Relaxed surfaces of TiV5C3 (C2/m)

Miller indices refer to the conventional cell with roughly a = 9.1 Å, b = 6.7 Å, c = 7.5 Å, beta = 115.0°. A slab's termination, or an adsorbate's site, needn't be the most stable one. Unless it was free, the lattice is the bulk crystal's, which may come from another functional.

A (10-1) slab with S added as an adsorbate (18 C, 1 S, 6 Ti and 30 V atoms), relaxed in RPBE with the first 33 atoms held:
55
Lattice="6.7375 0 0 0 9.0567 0 0 0 24.3976" pbc="T T F"
Ti 0 7.42 6.123
V 0 1.647 6.272
V 0 4.546 6.295
C 0 0.001 7.333
C 3.369 4.52 7.299
C 3.369 1.485 7.427
C 3.369 7.549 7.423
V 2.038 3.007 7.537
V 4.699 3.007 7.537
C 0 3.09 7.551
C 0 6.011 7.566
V 2.039 6.027 7.585
V 4.698 6.027 7.585
V 2.038 9.043 7.671
V 4.699 9.043 7.671
Ti 0 1.496 8.905
V 0 4.525 8.945
V 0 7.572 8.864
Ti 3.369 4.503 9.506
V 3.369 1.511 9.566
V 3.369 7.535 9.567
C 3.369 0.012 10.93
C 0 1.501 10.949
V 1.358 6.029 10.949
C 3.369 6.029 10.949
V 5.379 6.029 10.949
C 0 7.538 10.904
V 1.361 9.048 10.898
V 5.376 9.048 10.898
V 1.361 3.01 10.999
C 3.369 2.99 10.968
V 5.376 3.01 10.999
C 0 4.52 10.993
V 3.369 1.485 12.332
V 3.369 4.523 12.331
Ti 3.369 7.558 12.384
Ti 0 1.53 13.006
V 0 4.484 13.028
V 0 7.522 12.962
V 2.033 3.018 14.223
V 4.704 3.018 14.224
V 2.043 0 14.291
V 4.695 0 14.291
C 0 6.045 14.312
V 2.037 6.034 14.298
V 4.7 6.034 14.298
C 0 8.964 14.34
C 3.369 1.524 14.454
C 3.369 4.511 14.475
C 0 3.027 14.605
C 3.369 7.539 14.573
V 0.001 1.29 15.679
V 0.001 7.537 15.678
Ti 0 4.69 15.769
S 0.007 8.954 17.469

A (10-1) slab with S added as an adsorbate (18 C, 1 S, 6 Ti and 30 V atoms), relaxed in RPBE with the first 33 atoms held:
55
Lattice="6.7375 0 0 0 9.0567 0 0 0 24.3976" pbc="T T F"
Ti 0 7.42 6.123
V 0 1.647 6.272
V 0 4.546 6.295
C 0 0.001 7.333
C 3.369 4.52 7.299
C 3.369 1.485 7.427
C 3.369 7.549 7.423
V 2.038 3.007 7.537
V 4.699 3.007 7.537
C 0 3.09 7.551
C 0 6.011 7.566
V 2.039 6.027 7.585
V 4.698 6.027 7.585
V 2.038 9.043 7.671
V 4.699 9.043 7.671
Ti 0 1.496 8.905
V 0 4.525 8.945
V 0 7.572 8.864
Ti 3.369 4.503 9.506
V 3.369 1.511 9.566
V 3.369 7.535 9.567
C 3.369 0.012 10.93
C 0 1.501 10.949
V 1.358 6.029 10.949
C 3.369 6.029 10.949
V 5.379 6.029 10.949
C 0 7.538 10.904
V 1.361 9.048 10.898
V 5.376 9.048 10.898
V 1.361 3.01 10.999
C 3.369 2.99 10.968
V 5.376 3.01 10.999
C 0 4.52 10.993
V 3.386 1.488 12.338
V 3.39 4.522 12.325
Ti 3.381 7.556 12.395
Ti 6.701 1.526 13.001
V 6.718 4.489 13.027
V 6.712 7.521 12.959
V 2.022 3.028 14.213
V 4.685 3.002 14.221
V 2.033 0.003 14.284
V 2.022 6.002 14.27
C 6.721 6.05 14.313
V 4.681 6.053 14.321
C 0.006 8.972 14.329
C 3.338 1.523 14.469
C 3.361 4.506 14.463
V 4.68 9.037 14.516
C 6.722 3.03 14.575
C 3.303 7.523 14.602
V 6.677 1.338 15.657
V 6.642 7.528 15.652
Ti 6.724 4.677 15.76
S 5.51 8.987 17.047

A (10-1) slab with S added as an adsorbate (18 C, 1 S, 6 Ti and 30 V atoms), relaxed in RPBE with the first 33 atoms held:
55
Lattice="6.7375 0 0 0 9.0567 0 0 0 24.3976" pbc="T T F"
Ti 0 7.42 6.123
V 0 1.647 6.272
V 0 4.546 6.295
C 0 0.001 7.333
C 3.369 4.52 7.299
C 3.369 1.485 7.427
C 3.369 7.549 7.423
V 2.038 3.007 7.537
V 4.699 3.007 7.537
C 0 3.09 7.551
C 0 6.011 7.566
V 2.039 6.027 7.585
V 4.698 6.027 7.585
V 2.038 9.043 7.671
V 4.699 9.043 7.671
Ti 0 1.496 8.905
V 0 4.525 8.945
V 0 7.572 8.864
Ti 3.369 4.503 9.506
V 3.369 1.511 9.566
V 3.369 7.535 9.567
C 3.369 0.012 10.93
C 0 1.501 10.949
V 1.358 6.029 10.949
C 3.369 6.029 10.949
V 5.379 6.029 10.949
C 0 7.538 10.904
V 1.361 9.048 10.898
V 5.376 9.048 10.898
V 1.361 3.01 10.999
C 3.369 2.99 10.968
V 5.376 3.01 10.999
C 0 4.52 10.993
V 3.369 1.492 12.331
V 3.368 4.527 12.334
Ti 3.37 7.552 12.379
Ti 6.736 1.51 12.984
V 0 4.481 13.042
V 6.736 7.531 12.971
V 2.034 3.01 14.226
V 4.703 3.01 14.226
V 2.043 6.021 14.246
V 4.695 6.021 14.248
C 0 8.979 14.334
V 2.036 9.045 14.334
V 4.701 9.046 14.336
C 0 6.049 14.367
C 3.368 1.511 14.465
C 3.369 4.503 14.47
C 0 2.974 14.585
C 3.369 7.534 14.561
V 6.736 1.325 15.625
V 0.002 7.499 15.696
Ti 0.001 4.655 15.839
S 0.01 6.247 17.567

A (310) slab (30 C, 10 Ti and 50 V atoms), relaxed in r2SCAN+rVV10 with the first 30 atoms held:
90
Lattice="7.4208 0 0 1.9171 10.7923 0 0 0 26.405" pbc="T T F"
V 1.144 3.267 11.397
V 6.742 5.416 11.418
V 4.36 6.886 11.448
V 2.444 9.008 11.406
V 7.421 10.47 11.423
Ti 3.635 1.833 11.453
V 1.144 0.775 12.423
Ti 1.869 5.828 12.418
V 7.421 7.983 12.448
V 6.183 2.245 12.453
V 4.36 4.394 12.474
V 4.977 9.445 12.465
C 3.088 9.727 13.15
C 0.594 2.553 13.2
C 3.71 6.151 13.202
C 7.421 6.151 13.202
C 6.827 9.749 13.205
C 4.333 2.575 13.255
V 2.444 2.857 13.94
V 3.061 7.908 13.931
V 4.36 0.735 13.982
V 7.421 4.319 13.957
Ti 5.552 6.474 13.987
V 8.659 10.057 13.952
V 7.421 1.832 14.982
V 4.977 3.294 14.999
V 3.061 5.416 14.957
V 8.1 6.886 14.987
V 6.277 9.035 15.008
Ti 3.786 10.469 14.952
Ti 7.39 6.941 7.535
V 6.955 2.304 7.688
V 3.159 10.777 7.748
V 5.879 9.48 7.822
C 6.635 0.386 7.947
V 4.39 3.472 7.878
V 2.748 5.871 7.859
C 1.778 7.733 7.931
C 3.105 0.567 8.012
C 2.391 3.987 8.016
C 6.221 4.208 7.986
C 5.444 7.597 8.011
V 8.341 9.356 8.744
V 4.874 1.008 8.828
V 2.207 2.204 8.833
V 7.993 4.448 8.866
V 5.367 5.832 8.905
Ti 3.584 8.181 8.854
Ti 7.389 1.05 9.917
V 3.08 4.748 9.934
V 8.632 6.903 9.881
V 4.445 10.551 9.93
V 5.644 3.364 9.954
V 6.156 8.313 9.959
C 1.18 5.091 10.646
C 8.009 8.701 10.644
C 1.79 1.509 10.682
C 5.514 1.524 10.684
C 4.9 5.097 10.706
C 4.317 8.737 10.724
C 3.713 0.001 15.723
C 3.103 3.565 15.681
C 2.52 7.205 15.699
C 9.327 10.778 15.721
C 6.832 3.601 15.761
C 6.241 7.211 15.759
V 1.265 3.989 16.446
Ti 5.536 0.46 16.488
V 2.976 1.751 16.475
V 6.21 5.399 16.524
V 4.341 7.554 16.471
V 1.777 8.938 16.451
V 2.054 6.47 17.5
V 6.848 7.854 17.539
V 0.63 0.502 17.577
Ti 3.837 4.121 17.551
V 5.214 10.098 17.572
V 6.501 2.946 17.661
C 2.398 0.943 18.393
C 1.977 4.705 18.394
C 8.62 8.094 18.419
C 5.029 8.315 18.389
C 6.29 1.124 18.458
C 5.642 4.569 18.474
V 4.673 6.431 18.546
V 3.031 8.83 18.527
V 1.542 2.821 18.583
V 4.262 1.525 18.657
V 7.887 9.998 18.717
Ti 7.451 5.361 18.87

A (112) slab (30 C, 10 Ti and 50 V atoms), relaxed in r2SCAN+rVV10 with the first 30 atoms held:
90
Lattice="5.6248 0 0 -0.286 14.2684 0 0 0 26.3543" pbc="T T F"
Ti -0.017 0.978 11.373
V 2.803 1.391 11.418
V 5.477 5.746 11.408
V 2.632 6.229 11.383
V 5.387 10.505 11.393
V 2.576 10.946 11.401
V 4.397 3.308 12.443
V 1.553 3.792 12.418
V 4.226 8.146 12.407
V 4.167 12.86 12.424
V 1.356 13.301 12.433
Ti 1.422 8.559 12.453
C 0 0 13.177
C 2.768 2.375 13.178
C -0.045 4.724 13.158
C 2.669 7.134 13.177
C 5.384 9.544 13.196
C 2.571 11.894 13.176
V 3.983 0.968 13.922
V 1.171 1.409 13.93
Ti 3.917 5.71 13.901
V 1.113 6.122 13.947
V 3.786 10.477 13.936
V 0.942 10.961 13.912
V -0.138 8.523 14.947
V 2.535 12.877 14.936
V 2.763 3.323 14.953
V -0.049 3.764 14.961
V 2.706 8.039 14.971
Ti 5.356 13.29 14.982
Ti 4.847 13.739 7.631
V 2.079 3.236 7.673
V 4.97 3.961 7.758
V 2.152 7.877 7.826
V 4.873 8.652 7.761
V 2.017 12.767 7.826
C 3.086 4.893 7.942
C 0.093 11.923 7.934
C 3.176 0.193 8.009
C 0.3 2.235 7.96
C 0.272 7.012 7.993
C 3.087 9.589 7.986
Ti 1.267 10.394 8.748
V 1.318 5.563 8.815
V 4.14 6.337 8.824
V 4.075 11.147 8.755
V 1.515 0.944 8.923
V 4.178 1.646 8.853
V 0.351 3.326 9.881
Ti 3.176 3.913 9.94
V 0.297 8.064 9.898
V 3.099 8.642 9.934
V 0.272 12.79 9.925
V 3.014 13.364 9.909
C 1.39 9.546 10.641
C 4.187 11.913 10.638
C 4.353 2.422 10.685
C 1.437 4.79 10.685
C 4.253 7.165 10.657
C 1.366 14.243 10.671
C 3.972 0.026 15.684
C 1.151 2.355 15.716
C 3.949 4.722 15.713
C 1.085 7.103 15.697
C 3.902 9.479 15.669
C 0.986 11.847 15.669
V 2.325 0.905 16.445
V 5.067 1.478 16.429
V 2.24 5.626 16.42
Ti 2.163 10.356 16.415
V 5.042 6.204 16.456
V 4.987 10.943 16.473
V 3.824 13.325 17.431
V 1.199 7.932 17.531
V 4.021 8.706 17.539
V 1.161 12.622 17.502
V 1.263 3.121 17.599
Ti 4.072 3.875 17.607
C 2.163 14.075 18.345
C 5.246 2.345 18.42
C 2.252 4.679 18.369
C 5.067 7.256 18.361
C 2.253 9.376 18.412
C 5.039 12.034 18.395
V 3.322 1.501 18.528
V 3.187 6.391 18.528
V 0.465 5.617 18.594
V 0.369 10.308 18.596
Ti 0.492 0.529 18.723
V 3.26 11.032 18.681

A (10-1) slab (24 C, 8 Ti and 40 V atoms), relaxed in r2SCAN+rVV10:
72
Lattice="6.6525 0 0 0 8.97 0 0 0 27.6908" pbc="T T F"
Ti 0 7.318 7.364
V 0 1.663 7.505
V 0 4.502 7.54
C 0 0.01 8.513
C 3.326 4.469 8.531
C 3.326 1.461 8.664
C 3.326 7.478 8.65
V 2.011 2.971 8.768
V 4.641 2.971 8.768
C 0 3.07 8.785
C 0 5.945 8.807
V 2.012 5.965 8.823
V 4.641 5.965 8.823
V 2.007 8.951 8.923
V 4.646 8.951 8.923
Ti 0 1.474 10.114
V 0 7.504 10.091
V 0 4.479 10.168
Ti 3.326 4.451 10.714
V 3.326 1.496 10.776
V 3.326 7.454 10.766
C 3.326 0.026 12.122
C 0 1.484 12.135
V 1.342 5.972 12.143
C 3.326 5.955 12.14
V 5.311 5.972 12.143
C 0 7.464 12.11
V 1.344 8.959 12.077
V 5.308 8.959 12.077
C 3.326 2.946 12.179
V 1.345 2.975 12.18
V 5.308 2.975 12.18
C 0 4.474 12.174
V 3.326 1.47 13.54
V 3.326 4.464 13.514
Ti 3.326 7.486 13.525
Ti 0 1.449 14.166
V 0 4.472 14.177
V 0 7.465 14.151
V 1.984 2.964 15.548
V 4.668 2.964 15.548
C 3.326 4.462 15.516
C 0 5.99 15.512
V 1.982 5.961 15.51
V 4.671 5.961 15.51
C 3.326 1.472 15.58
C 0 2.98 15.551
C 3.326 7.452 15.556
C 0 8.91 15.568
V 1.982 8.947 15.614
V 4.671 8.947 15.614
V 0 1.482 16.924
V 0 7.44 16.915
Ti 0 4.485 16.977
V 3.326 4.456 17.522
V 3.326 1.432 17.6
Ti 3.326 7.462 17.576
V 1.319 8.955 18.768
V 5.333 8.955 18.768
V 1.314 2.971 18.868
C 3.326 2.99 18.884
V 5.338 2.971 18.868
C 3.326 5.866 18.906
V 1.315 5.965 18.923
V 5.337 5.965 18.923
C 0 1.458 19.04
C 0 7.475 19.027
C 0 4.467 19.16
C 3.326 8.926 19.178
V 3.326 4.434 20.15
V 3.326 7.273 20.186
Ti 3.326 1.618 20.326

A (31-3) slab (30 C, 10 Ti and 50 V atoms), relaxed in r2SCAN+rVV10 with the first 33 atoms held:
90
Lattice="8.97 0 0 -3.0014 10.5424 0 0 0 25.5167" pbc="T T F"
Ti 7.494 4.689 10.84
V 1.465 4.694 10.855
V 4.471 4.695 10.859
V 5.962 10.345 10.992
V 2.967 10.366 11.046
V -0.028 10.383 11.102
C 6 8.476 11.642
C -0.065 8.506 11.729
C 2.967 8.491 11.685
V 2.967 6.616 12.324
V 5.962 6.599 12.268
V -0.028 6.637 12.379
V 4.465 1.744 12.512
V 7.47 1.746 12.516
Ti 1.442 1.751 12.531
C -1.518 5.343 12.758
C 1.471 5.344 12.763
C 4.463 5.341 12.754
V -1.536 8.939 13.001
V 1.469 8.941 13.005
Ti 4.492 8.934 12.986
V 5.962 4.048 13.138
V -0.028 4.086 13.248
V 2.967 4.069 13.192
C 2.967 2.194 13.831
C 6 2.179 13.788
C -0.065 2.209 13.875
V 5.962 0.302 14.414
V -0.028 0.34 14.525
V 2.967 0.319 14.47
Ti -1.559 5.996 14.677
V 1.464 5.99 14.658
V 4.469 5.991 14.662
C 0.151 10.531 7.709
C 8.752 0.003 7.791
V -0.029 8.749 8.24
Ti 4.425 3.542 8.281
C -1.526 7.404 8.324
C 1.513 7.492 8.304
V 5.951 8.761 8.334
Ti 1.491 0.886 8.428
V 7.482 3.503 8.416
V 1.516 3.793 8.363
C 4.453 7.473 8.373
V 3.005 8.856 8.372
V 4.549 0.658 8.72
V 7.342 0.82 8.674
V 0.009 6.211 8.914
V 2.971 6.215 8.951
V 5.943 6.214 8.989
C 5.952 4.233 9.428
C 0.035 4.258 9.452
C 2.966 4.276 9.523
V -0.004 2.418 10.318
V 2.976 2.427 10.347
V 5.957 2.441 10.398
V -1.499 7.9 10.408
V 4.463 7.89 10.432
Ti 1.442 7.972 10.395
C 1.485 1.066 10.528
C 4.465 1.089 10.645
C 7.469 1.08 10.625
C -1.531 9.599 14.875
C 1.47 9.599 14.875
C 4.443 9.618 14.964
V 1.477 2.714 15.114
Ti 4.493 2.717 15.128
V 7.426 2.767 15.101
V -0.031 8.254 15.152
V 2.952 8.259 15.181
V 5.947 8.278 15.22
C 2.976 6.404 15.992
C -0.018 6.442 16.09
C 5.895 6.421 16.055
V -0.003 4.454 16.545
V 2.953 4.457 16.576
V 5.955 4.468 16.607
V -1.484 10.237 16.719
V 1.381 10.022 16.807
Ti 4.442 9.862 17.01
V 0.003 1.834 17.093
C 1.47 3.185 17.146
V 4.427 6.917 17.145
V -1.574 7.237 17.059
V 2.938 1.815 17.167
C 4.442 3.222 17.224
C 7.488 3.223 17.165
Ti 1.518 7.09 17.239
V 5.96 1.93 17.272
C 5.806 0.136 17.811

A (13-1) slab (30 C, 10 Ti and 50 V atoms), relaxed in r2SCAN+rVV10 with the first 30 atoms held:
90
Lattice="8.97 0 0 -0.0342 10.7312 0 0 0 24.6208" pbc="T T F"
C 0.031 4.221 10.528
C 2.936 4.308 10.5
C 5.969 4.264 10.514
V 2.967 7.915 10.739
V 8.942 7.971 10.723
V 5.962 7.86 10.759
V 1.502 2.943 10.945
V 7.466 2.939 10.946
Ti 4.444 2.958 10.94
C 1.496 1.027 11.569
C 4.485 1.031 11.568
C 7.474 1.035 11.567
Ti 4.492 9.835 12.196
V 1.469 9.854 12.19
V 7.434 9.85 12.191
V -0.007 4.822 12.413
V 2.974 4.933 12.377
V 5.969 4.878 12.397
C 2.967 8.529 12.622
C 6 8.485 12.636
C 8.905 8.572 12.608
V 0 1.448 12.847
V 5.975 1.504 12.831
V 2.995 1.393 12.867
Ti 1.442 7.223 13.048
V 4.465 7.203 13.054
V 7.47 7.207 13.053
C 1.484 5.295 13.676
C 4.473 5.3 13.675
C 7.465 5.291 13.678
C 1.479 3.389 7.709
C 4.436 3.165 7.91
C 7.473 3.178 7.93
Ti 1.541 1.44 8.125
C 5.953 0.023 8.277
C 0.022 0.06 8.278
V 4.475 1.307 8.256
V 7.466 1.338 8.325
V 5.946 6.824 8.303
V -0.014 6.865 8.3
V 2.977 6.895 8.302
C 2.987 10.706 8.283
V 0.009 4.13 8.532
V 2.956 4.175 8.512
V 5.947 4.074 8.552
Ti 7.446 9.429 8.759
V 1.461 9.518 8.915
V 4.467 9.46 8.908
C 1.477 7.506 9.374
C 4.462 7.48 9.39
C 7.451 7.468 9.372
V 2.997 0.414 10.347
V 5.972 0.456 10.335
Ti 7.493 5.639 10.326
V 1.466 5.66 10.293
V 4.469 5.66 10.308
V 0.006 0.426 10.354
Ti 1.549 3.404 14.447
V 4.476 3.393 14.421
V 7.449 3.407 14.414
V 5.971 8.966 14.597
V 2.963 9.054 14.554
V 8.916 9.056 14.568
C 3.034 2 14.744
C 5.951 2.082 14.738
C 8.962 2.072 14.742
V -0.003 5.826 14.926
V 2.979 5.896 14.902
V 5.963 5.88 14.887
V 4.504 0.654 15.032
Ti 7.459 0.672 15.045
V 1.482 0.68 15.07
C 1.473 9.508 15.879
C 4.457 9.476 15.872
C 7.439 9.493 15.938
V 4.466 7.435 16.407
V 1.439 7.482 16.399
V 0.039 2.562 16.604
Ti 7.441 7.495 16.624
V 3.123 2.044 16.668
V 5.813 2.251 16.657
V 7.445 4.733 16.779
Ti 4.401 4.676 16.982
V 1.437 4.821 16.961
C -0.008 6.116 16.996
C 5.917 6.09 16.961
C 2.918 6.169 16.961
V -0.005 10.106 16.972
V 2.987 10.129 16.973
V 5.904 10.131 16.983

A (010) slab (24 C, 8 Ti and 40 V atoms), relaxed in r2SCAN+rVV10:
72
Lattice="7.4208 0 0 -3.5867 8.2218 0 0 0 27.3738" pbc="T T F"
V -1.142 2.624 7.446
V 4.976 5.598 7.446
V 0 0 7.494
C -1.793 4.111 8.481
C 3.078 1.312 8.585
C 1.917 4.111 8.587
C 0.756 6.91 8.585
C -0.582 1.348 8.716
C 4.416 6.874 8.716
V 4.933 0.567 8.779
V 1.276 2.205 8.819
Ti 3.761 3.244 8.754
Ti 0.073 4.978 8.754
V 2.558 6.016 8.819
V -1.099 7.654 8.779
V -1.166 2.799 10.02
V 5 5.422 10.02
V 0 0 10.071
V 3.052 1.333 10.679
V 1.917 4.111 10.68
V 0.782 6.889 10.679
C 0 0 12.048
C 3.71 0 12.038
Ti 5.553 0.853 12.018
V 0.673 1.932 12.013
C 2.514 2.733 12.027
C -1.169 2.797 12.005
V 4.365 3.539 11.997
V -0.531 4.683 11.997
C 5.003 5.425 12.005
C 1.32 5.489 12.027
V 3.161 6.29 12.013
Ti -1.719 7.369 12.018
V 1.917 4.111 13.348
V 3.069 1.346 13.373
V 0.765 6.875 13.373
V 0 0 14.026
V -1.152 2.764 14.001
V 4.986 5.457 14.001
C -0.597 1.378 15.346
C -1.793 4.111 15.335
C 1.917 4.111 15.325
C 4.431 6.844 15.346
V 4.972 0.572 15.376
C 3.086 1.314 15.369
V 1.244 2.179 15.361
Ti 3.785 3.258 15.355
Ti 0.049 4.963 15.355
V 2.59 6.043 15.361
C 0.749 6.908 15.369
V -1.138 7.65 15.376
V 0 0 16.694
V -1.135 2.778 16.694
V 4.969 5.444 16.694
V 1.917 4.111 17.302
V 3.083 1.311 17.354
V 0.751 6.91 17.354
Ti 5.577 0.867 18.62
V 0.641 1.906 18.555
V 4.404 3.543 18.595
V -0.57 4.678 18.595
V 3.193 6.316 18.555
Ti -1.743 7.355 18.62
C 2.499 2.763 18.658
C 1.335 5.459 18.658
C 0 0 18.787
C -1.161 2.799 18.789
C 4.995 5.423 18.789
C 3.71 0 18.893
V 3.059 1.487 19.928
V 1.917 4.111 19.879
V 0.775 6.735 19.928

A (221) slab (30 C, 10 Ti and 50 V atoms), relaxed in r2SCAN+rVV10 with the first 27 atoms held:
90
Lattice="5.6248 0 0 -1.1244 16.2254 0 0 0 25.7869" pbc="T T F"
V 1.113 5.052 10.893
V 2.576 10.506 10.898
V 4.037 15.958 10.9
C 3.934 3 11.797
C -0.241 8.428 11.829
C 1.36 13.798 11.766
V 1.131 0.948 12.702
V 2.706 6.268 12.695
V 4.167 11.72 12.697
Ti 3.951 1.292 12.935
V 2.292 3.507 12.908
C 1.077 5.099 12.908
V -0.138 6.707 12.899
V 3.786 8.906 12.919
C 2.571 10.514 12.91
V 1.356 12.106 12.911
Ti -0.303 14.322 12.883
C 4.074 15.919 12.909
V 5.105 3.893 13.122
V 0.942 9.346 13.124
V 2.517 14.665 13.117
C 3.889 7.185 13.99
C -0.286 12.613 14.021
C 2.288 1.815 14.052
V 1.072 5.107 14.92
V 2.535 10.561 14.925
V 4.111 15.88 14.918
C 1.512 5.425 7.587
C -0.864 15.774 8.033
Ti 3.795 14.036 8.074
C 2.83 2.086 8.301
C 4.3 7.507 8.251
C -0.11 12.896 8.258
V 4.555 3.035 8.383
V 0.087 8.848 8.357
V 1.72 3.782 8.554
V -0.013 6 8.599
Ti 1.539 11.675 8.603
V 0.774 14.652 8.579
V 4.121 0.536 8.718
V 1.196 1.053 8.715
V 2.732 6.381 8.662
V 3.183 9.132 8.748
V 4.329 11.404 8.775
C 0.001 4.206 9.511
C 1.392 9.739 9.478
C 2.647 14.979 9.505
V 4.24 7.592 10.446
V 0.05 13.063 10.434
V 2.791 2.151 10.474
Ti 3.913 4.709 10.608
Ti 1.396 7.923 10.632
V 2.84 13.296 10.578
C 1.165 0.947 10.703
V -0.067 2.514 10.675
C 2.681 6.328 10.688
V -0.213 10.148 10.72
C 4.158 11.73 10.725
V 1.304 15.593 10.813
V 2.41 0.092 15.133
C 5.089 3.899 15.124
V 3.872 5.498 15.144
C 0.965 9.305 15.132
V 3.713 13.118 15.135
C 2.496 14.705 15.133
V 0.696 2.297 15.185
Ti 2.247 7.716 15.167
Ti -0.249 10.932 15.216
V 3.462 2.698 15.381
V 5.026 8.049 15.363
V 0.888 13.493 15.359
C 0.804 0.572 16.249
C 2.229 5.956 16.316
C 3.681 11.433 16.312
V 0.414 6.491 17.037
V -0.335 14.929 16.997
V 4.938 4.051 17.114
V 2.598 14.567 17.126
Ti 4.695 1.042 17.244
V 0.934 9.256 17.154
V 3.688 9.63 17.214
Ti 2.08 4.132 17.27
V 1.991 11.838 17.288
V 2.061 1.463 17.415
V 3.553 6.8 17.46
V -0.801 12.547 17.465
C 3.546 2.729 17.604
C 4.992 8.125 17.57
C 0.961 13.524 17.576
C 2.169 10.175 18.238

A (021) slab (24 C, 8 Ti and 40 V atoms), relaxed in r2SCAN+rVV10 with the first 26 atoms held:
72
Lattice="7.6325 0 0 -1.6635 8.918 0 0 0 26.3413" pbc="T T F"
V 6.248 6.91 11.027
C 2.734 4.711 11.326
V 6.805 2.399 11.593
V 4.183 1.428 11.733
C 3.07 8.377 11.822
V 3.62 6.408 11.911
V 0.998 5.437 12.052
C 5.069 3.126 12.318
V 1.555 0.927 12.618
Ti 4.875 8.735 12.732
C 5.421 6.74 12.817
V 5.972 4.827 12.911
V 3.315 3.809 13.028
C -0.224 1.553 13.313
V 2.207 8.216 13.598
V -0.45 7.198 13.715
C 0.101 5.285 13.809
Ti 0.647 3.29 13.894
V 5.63 2.18 14.009
C 0.452 8.899 14.308
V 4.523 6.588 14.574
V 1.902 5.617 14.715
C 2.452 3.648 14.804
V 3.002 1.679 14.893
V 0.38 0.708 15.033
C 2.788 7.314 15.3
V 5.096 8.787 7.777
Ti 3.609 3.896 7.886
C 3.146 5.88 7.894
V 2.502 7.686 8.03
V 0.655 1.783 8.083
C 5.02 0.582 8.19
C 2.344 2.523 8.33
C 5.417 4.139 8.705
V -0.059 7.504 8.732
V 4.83 6.086 8.888
V 3.215 0.981 9.032
V 5.79 2.185 9.091
C 5.698 7.839 9.342
V 2.217 5.692 9.654
C 0.017 2.551 9.773
Ti -0.529 4.53 9.773
V 0.526 0.601 10.117
V 3.874 8.473 10.052
C 0.394 6.285 10.245
V 1.892 3.019 10.319
V 4.538 4.158 10.654
C 2.385 1.129 10.835
Ti 1.226 8.009 11
Ti 4.3 4.028 15.632
V -0.702 5.205 15.639
C 4.79 2.008 15.766
V 5.338 0.096 16.039
V 0.995 7.924 15.989
C 5.143 5.777 16.377
V 6.616 2.51 16.544
V 1.639 3.596 16.594
C 7.13 0.571 16.879
V 3.318 6.333 16.955
Ti 6.055 7.53 16.951
C -0.183 4.236 17.305
V 1.373 0.965 17.539
V 3.987 2.089 17.576
V 0.735 6.017 17.803
V 5.551 4.543 17.894
C 0.197 7.97 17.957
C 2.171 2.545 18.448
V 6.236 1.346 18.469
Ti 2.132 8.319 18.507
V 2.981 4.386 18.618
C 2.429 6.276 18.73
V 0.386 3.222 18.835

A (31-3) slab (30 C, 10 Ti and 50 V atoms), relaxed in r2SCAN+rVV10 with the first 33 atoms held:
90
Lattice="8.97 0 0 -3.0014 10.5424 0 0 0 25.387" pbc="T T F"
V 1.465 4.694 10.812
V 4.471 4.695 10.816
Ti 7.494 4.689 10.797
V 5.962 10.345 10.949
V 2.967 10.366 11.003
V -0.028 10.383 11.059
C 2.967 8.491 11.642
C 6 8.476 11.599
C -0.065 8.506 11.685
V 5.962 6.599 12.225
V -0.028 6.637 12.336
V 2.967 6.616 12.281
V 4.465 1.744 12.469
V 7.47 1.746 12.472
Ti 1.442 1.751 12.488
C -1.518 5.343 12.715
C 1.471 5.344 12.719
C 4.463 5.341 12.711
Ti 4.492 8.934 12.943
V -1.536 8.939 12.958
V 1.469 8.941 12.962
V 5.962 4.048 13.095
V 2.967 4.069 13.149
V -0.028 4.086 13.205
C 6 2.179 13.745
C -0.065 2.209 13.831
C 2.967 2.194 13.788
V 2.967 0.319 14.427
V 5.962 0.302 14.371
V -0.028 0.34 14.482
Ti -1.559 5.996 14.634
V 1.464 5.99 14.615
V 4.469 5.991 14.618
C 5.856 0.038 7.736
C 8.896 0.007 7.755
Ti 4.402 3.526 8.237
C 1.468 7.485 8.25
V 2.999 8.757 8.221
V 1.528 3.715 8.34
C 4.49 7.409 8.313
C -1.481 7.468 8.319
V 5.965 8.758 8.275
V 7.518 3.608 8.356
V -0.029 8.837 8.35
Ti 1.553 0.832 8.483
V 7.397 0.865 8.507
V 4.413 0.676 8.688
V 0.008 6.194 8.835
V 2.953 6.203 8.911
V 6 6.213 8.955
C 5.957 4.227 9.369
C 0.042 4.256 9.424
C 2.969 4.267 9.487
V -0.012 2.413 10.278
V 2.976 2.435 10.35
V 5.953 2.427 10.318
V -1.496 7.909 10.381
Ti 1.452 7.942 10.355
V 4.464 7.879 10.376
C 1.479 1.072 10.519
C 7.459 1.07 10.534
C 4.475 1.086 10.609
C 1.46 9.602 14.829
C -1.526 9.61 14.855
C 4.449 9.612 14.899
V 1.479 2.806 15.043
V 7.427 2.74 15.053
Ti 4.483 2.751 15.075
V -0.023 8.265 15.14
V 2.954 8.256 15.102
V 5.944 8.276 15.154
C 2.972 6.418 15.954
C 5.889 6.417 16.004
C -0.026 6.447 16.059
V -0.066 4.457 16.51
V 2.961 4.473 16.521
V 5.965 4.467 16.6
V -1.495 9.845 16.825
V 1.465 9.983 16.765
Ti 4.436 10.056 16.869
V -0.007 1.821 17.017
V 5.954 1.829 17.107
C 1.431 3.233 17.104
C 7.45 3.151 17.101
V 4.426 7.032 17.076
V -1.606 7.096 17.068
V 2.938 1.921 17.18
C 4.473 3.213 17.183
Ti 1.52 7.113 17.197
C 2.976 0.093 17.696
